Relaxed structures: P-3m1 Ta2C(01-11) on Pm-3m ScPt3(110)

5 cells of Ta2C(01-11) on 4 of ScPt3(110), with [5-4-13] along [1-12]; the film is strained by +2.5% and +0.0% in the plane and −0.5% along its normal. The learned potential PET-MAD placed the film on the substrate, for up to three pairs of terminations. DFT then relaxed up to 6 Å on each side of the interface, with the rest of the substrate held and the rest of the film rigid, and the same atoms of each slab alone.

The interface (25 C, 60 Pt, 20 Sc and 50 Ta atoms), relaxed in r2SCAN+rVV10:
155
Lattice="7.9469 5.6193 0 -7.9469 5.6193 0 0 0 38.4" pbc="T T F"
Sc -3.975 2.812 7.206
Sc -0.001 2.812 7.206
Sc 3.972 2.812 7.206
Sc -0.001 8.431 7.206
Pt -3.971 5.617 7.303
Pt 0.002 5.617 7.303
Pt 3.975 5.617 7.303
Pt 0.002 11.236 7.303
Pt -1.987 1.426 8.424
Pt 1.986 1.426 8.424
Pt -1.987 4.194 8.423
Pt 1.986 4.194 8.423
Pt -1.987 7.045 8.424
Pt 1.986 7.045 8.424
Pt -1.987 9.813 8.423
Pt 1.986 9.813 8.423
Sc -0.003 0.001 9.943
Pt -3.973 2.813 9.888
Pt 0.001 2.813 9.888
Pt 3.974 2.813 9.888
Sc -3.977 5.62 9.943
Sc -0.003 5.62 9.943
Sc 3.97 5.62 9.943
Pt 0.001 8.432 9.888
Pt -1.987 1.41 11.324
Pt 1.986 1.41 11.324
Pt -1.987 4.209 11.325
Pt 1.987 4.209 11.325
Pt -1.987 7.03 11.324
Pt 1.986 7.03 11.324
Pt -1.987 9.829 11.325
Pt 1.987 9.829 11.325
Pt 0 0 12.711
Sc -3.973 2.81 12.711
Sc 0 2.81 12.711
Sc 3.973 2.81 12.711
Pt -3.973 5.619 12.711
Pt 0 5.619 12.711
Pt 3.973 5.619 12.711
Sc 0 8.429 12.711
Pt -1.987 1.405 14.116
Pt 1.987 1.405 14.116
Pt -5.96 4.214 14.116
Pt -1.987 4.215 14.116
Pt 1.987 4.215 14.116
Pt 5.96 4.214 14.116
Pt -1.987 7.024 14.116
Pt 1.987 7.024 14.116
Pt -3.969 2.809 15.509
Pt 0 2.809 15.503
Pt 3.969 2.809 15.51
Sc -3.981 5.618 15.511
Sc 0 5.623 15.52
Sc 3.981 5.619 15.512
Pt 0 8.426 15.536
Sc 0 11.23 15.512
Pt -1.97 1.397 16.938
Pt 1.969 1.398 16.938
Pt -1.984 4.216 16.907
Pt 1.983 4.216 16.908
Pt -1.989 7.034 16.929
Pt 1.988 7.034 16.929
Pt -1.98 9.804 16.929
Pt 1.979 9.804 16.929
Sc -3.939 2.814 18.279
Sc 0 2.847 18.261
Sc 3.939 2.814 18.28
Pt -3.986 5.589 18.255
Pt 3.985 5.589 18.256
Pt 0 5.656 18.302
Pt 0 11.175 18.287
Sc 0 8.4 18.411
Pt -1.924 1.386 19.685
Pt 1.923 1.386 19.685
Pt -1.96 4.222 19.686
Pt 1.959 4.222 19.686
Pt -5.931 4.321 19.72
Pt 5.931 4.322 19.72
Pt -2.119 6.969 19.659
Pt 2.119 6.97 19.659
Ta -0.003 2.918 21.513
Ta -3.276 2.897 21.607
Ta 3.27 2.897 21.608
C -3.138 7.005 21.712
C 3.131 7.005 21.712
Ta -1.521 8.504 21.733
Ta 1.514 8.504 21.733
C -1.605 1.459 21.756
C 1.598 1.458 21.756
C -0.004 6.98 21.822
Ta -0.004 11.164 21.821
Ta -4.752 5.555 21.896
Ta 4.745 5.555 21.895
Ta -1.564 5.522 21.979
Ta 1.557 5.522 21.978
Ta -1.595 1.636 23.911
Ta 1.588 1.636 23.911
C -0.004 0.112 24.019
Ta -3.174 7.237 23.963
Ta -0.004 7.227 24.025
Ta 3.167 7.237 23.963
C -4.779 5.724 24.059
C -1.602 5.708 24.111
C 1.595 5.708 24.111
C 4.772 5.724 24.059
Ta -3.188 4.176 24.279
Ta -0.004 4.167 24.291
Ta 3.18 4.176 24.279
Ta -1.589 9.822 24.28
Ta 1.581 9.822 24.28
Ta -0.003 0.351 26.246
Ta -4.771 5.97 26.246
Ta -1.593 5.97 26.246
Ta 1.586 5.97 26.246
Ta 4.765 5.97 26.246
C -3.182 4.434 26.439
C -0.004 4.434 26.439
C 3.175 4.434 26.439
C -1.593 10.053 26.439
C 1.586 10.053 26.439
Ta -1.594 2.902 26.636
Ta 1.585 2.902 26.636
Ta -3.183 8.521 26.636
Ta -0.004 8.521 26.636
Ta 3.174 8.521 26.636
Ta -6.361 4.672 28.611
Ta -3.183 4.672 28.611
Ta -0.004 4.672 28.611
Ta 3.175 4.672 28.611
Ta 6.354 4.672 28.611
C -1.592 3.148 28.799
C 1.587 3.148 28.799
C -3.181 8.768 28.799
C -0.003 8.768 28.799
C 3.176 8.768 28.799
Ta -0.001 1.629 28.921
Ta -4.769 7.248 28.921
Ta -1.591 7.248 28.921
Ta 1.588 7.248 28.921
Ta 4.767 7.248 28.921
Ta -1.594 3.267 30.902
Ta 1.584 3.267 30.902
Ta -3.184 8.886 30.902
Ta -0.005 8.886 30.902
Ta 3.174 8.886 30.902
C -0.002 1.78 31.209
Ta -6.359 5.962 31.165
Ta -3.18 5.962 31.165
Ta -0.002 5.963 31.165
Ta 3.177 5.963 31.165
Ta 6.356 5.963 31.165
C -4.77 7.399 31.209
C -1.591 7.399 31.209
C 1.587 7.399 31.209
C 4.766 7.399 31.209

The strained slab of P-3m1 Ta2C(01-11) alone (25 C and 50 Ta atoms), relaxed in r2SCAN+rVV10:
75
Lattice="7.9469 5.6193 0 -7.9469 5.6193 0 0 0 23.04" pbc="T T F"
C -1.593 1.361 6.708
C 1.585 1.361 6.708
C -3.183 6.98 6.708
C -0.004 6.98 6.708
C 3.175 6.98 6.708
Ta -3.183 2.836 6.777
Ta -0.004 2.836 6.777
Ta 3.175 2.836 6.777
Ta -1.593 8.455 6.777
Ta 1.585 8.455 6.777
Ta -4.772 5.521 7.05
Ta -1.593 5.521 7.05
Ta 1.585 5.521 7.05
Ta 4.764 5.521 7.05
Ta -0.004 11.14 7.05
Ta -1.593 1.583 9.01
Ta 1.585 1.583 9.01
Ta -3.183 7.202 9.01
Ta -0.004 7.202 9.01
Ta 3.175 7.202 9.01
C -0.004 0.055 9.173
C -4.772 5.674 9.173
C -1.594 5.674 9.173
C 1.585 5.674 9.173
C 4.764 5.674 9.173
Ta -3.183 4.138 9.371
Ta -0.004 4.138 9.371
Ta 3.174 4.138 9.371
Ta -1.594 9.757 9.371
Ta 1.585 9.757 9.371
Ta -0.004 0.315 11.325
Ta -4.772 5.934 11.325
Ta -1.593 5.934 11.325
Ta 1.585 5.934 11.325
Ta 4.764 5.934 11.325
C -3.183 4.398 11.519
C -0.004 4.398 11.519
C 3.174 4.398 11.519
C -1.594 10.017 11.519
C 1.585 10.017 11.519
Ta -1.594 2.866 11.715
Ta 1.585 2.866 11.715
Ta -3.184 8.485 11.715
Ta -0.005 8.485 11.715
Ta 3.174 8.485 11.715
Ta -6.362 4.636 13.691
Ta -3.183 4.636 13.691
Ta -0.004 4.636 13.691
Ta 3.174 4.636 13.691
Ta 6.353 4.636 13.691
C -1.593 3.112 13.879
C 1.586 3.112 13.879
C -3.182 8.732 13.879
C -0.003 8.732 13.879
C 3.176 8.732 13.879
Ta -0.002 1.593 14
Ta -4.77 7.212 14
Ta -1.591 7.212 14
Ta 1.588 7.212 14
Ta 4.766 7.212 14
Ta -1.595 3.23 15.981
Ta 1.584 3.231 15.981
Ta -3.184 8.85 15.981
Ta -0.005 8.85 15.981
Ta 3.173 8.85 15.981
Ta -6.36 5.926 16.245
Ta -3.181 5.926 16.245
Ta -0.002 5.926 16.245
Ta 3.177 5.926 16.245
Ta 6.356 5.927 16.245
C -0.003 1.744 16.289
C -4.771 7.363 16.289
C -1.592 7.363 16.289
C 1.587 7.363 16.289
C 4.766 7.363 16.289

The interface (25 C, 60 Pt, 20 Sc and 50 Ta atoms), relaxed in r2SCAN+rVV10:
155
Lattice="7.9469 5.6193 0 -7.9469 5.6193 0 0 0 38.4" pbc="T T F"
Pt -5.958 4.247 7.164
Pt -1.985 4.247 7.164
Pt 1.989 4.247 7.164
Pt 5.962 4.247 7.164
Pt -5.959 7.003 7.163
Pt -1.985 7.003 7.163
Pt 1.988 7.003 7.163
Pt 5.962 7.003 7.163
Sc 0.003 0.007 8.406
Sc -3.97 5.627 8.406
Sc 0.003 5.627 8.406
Sc 3.977 5.627 8.406
Pt -3.971 2.816 8.474
Pt 0.003 2.816 8.474
Pt 3.976 2.816 8.474
Pt 0.003 8.435 8.474
Pt -1.986 1.41 9.884
Pt 1.988 1.411 9.884
Pt -5.959 4.214 9.885
Pt -1.986 4.213 9.885
Pt 1.988 4.213 9.885
Pt -1.986 7.03 9.884
Pt 1.988 7.03 9.884
Pt -1.986 9.833 9.885
Pt 0.001 0.003 11.255
Sc -3.972 2.811 11.254
Sc 0.002 2.811 11.254
Sc 3.975 2.811 11.254
Pt -3.973 5.622 11.255
Pt 0.001 5.622 11.255
Pt 3.974 5.622 11.255
Sc 0.002 8.431 11.254
Pt -1.987 1.405 12.639
Pt 1.987 1.405 12.639
Pt -5.96 4.214 12.639
Pt -1.987 4.215 12.639
Pt 1.987 4.215 12.639
Pt 5.96 4.214 12.639
Pt -1.987 7.024 12.639
Pt 1.987 7.024 12.639
Sc 0 0 14.043
Pt -3.973 2.81 14.043
Pt 0 2.81 14.043
Pt 3.973 2.81 14.043
Sc -3.973 5.619 14.043
Sc 0 5.619 14.043
Sc 3.973 5.619 14.043
Pt 0 8.429 14.043
Pt -1.979 1.405 15.446
Pt 1.986 1.406 15.444
Pt -1.992 4.221 15.435
Pt 1.99 4.225 15.434
Pt 5.967 4.219 15.437
Pt -1.995 7.02 15.448
Pt 1.989 7.017 15.446
Pt 1.985 9.832 15.448
Sc 0.009 2.819 16.833
Sc 3.968 2.807 16.837
Pt -7.933 5.616 16.822
Pt -3.994 5.614 16.822
Pt 0 5.635 16.828
Pt 3.984 5.629 16.826
Sc 0.007 8.399 16.848
Sc 3.966 8.407 16.852
Pt -1.987 4.204 18.249
Pt -1.95 1.413 18.322
Pt 1.981 1.416 18.333
Pt 1.991 4.222 18.263
Pt -2.023 7.014 18.328
Pt 1.978 9.749 18.322
Pt -1.982 9.793 18.256
Pt 2.005 6.991 18.361
Sc -4.08 5.562 19.476
Sc -0.091 5.569 19.494
Sc 4.133 5.57 19.49
Sc 0.046 11.189 19.471
Pt -3.873 2.837 19.805
Pt 0.026 2.819 19.766
Pt 3.929 2.83 19.775
Pt -0.067 8.471 19.802
Ta -1.499 1.534 21.531
Ta 1.876 1.551 21.463
Ta -2.765 7.132 21.623
C -7.744 5.715 21.732
C -4.441 5.702 21.743
C -1.249 5.609 21.788
C 1.799 5.583 21.809
C 4.905 5.647 21.774
Ta 3.304 7.115 21.795
Ta 1.852 9.838 21.826
Ta 0.298 7.12 21.872
Ta -1.406 9.833 21.906
Ta 3.371 4.147 22.04
Ta -2.866 4.191 21.962
Ta 0.264 4.125 22.082
Ta 0.243 0.285 23.883
Ta -4.521 5.895 23.909
Ta -1.353 5.862 24.026
Ta 5.012 5.877 23.981
C -2.952 4.347 24.116
C -6.117 4.377 24.055
Ta 1.839 5.847 24.071
C -1.334 9.983 24.085
C 0.236 4.326 24.185
C 3.438 4.329 24.163
Ta -1.362 2.796 24.32
Ta 1.839 2.783 24.328
Ta -2.916 8.429 24.311
Ta 0.253 8.471 24.32
Ta 3.404 8.456 24.312
Ta -6.113 4.597 26.284
Ta -2.934 4.597 26.284
Ta 0.245 4.598 26.284
Ta 3.423 4.598 26.284
Ta -1.345 10.217 26.284
C -1.345 3.061 26.478
C 1.834 3.061 26.478
C -2.935 8.681 26.478
C 0.244 8.681 26.478
C 3.423 8.681 26.478
Ta 0.244 1.53 26.674
Ta -4.524 7.149 26.674
Ta -1.346 7.149 26.674
Ta 1.833 7.149 26.674
Ta 5.012 7.149 26.674
Ta -4.524 3.299 28.65
Ta -1.345 3.299 28.65
Ta 1.833 3.299 28.65
Ta -2.935 8.918 28.65
Ta 0.244 8.918 28.65
C 0.245 1.776 28.838
C -4.523 7.395 28.838
C -1.344 7.395 28.838
C 1.835 7.395 28.838
C 5.013 7.395 28.838
Ta -6.111 5.875 28.959
Ta -2.932 5.875 28.959
Ta 0.247 5.875 28.959
Ta 3.425 5.875 28.959
Ta 6.604 5.875 28.959
Ta 0.243 1.894 30.94
Ta -4.525 7.513 30.94
Ta -1.346 7.513 30.94
Ta 1.832 7.513 30.94
Ta 5.011 7.513 30.94
Ta -4.522 4.59 31.204
Ta -1.343 4.59 31.204
Ta 1.836 4.59 31.204
Ta 5.014 4.59 31.204
C -6.112 6.027 31.247
C -2.933 6.027 31.247
C 0.246 6.027 31.247
C 3.425 6.027 31.247
C 6.603 6.027 31.247
Ta 0.246 10.209 31.204
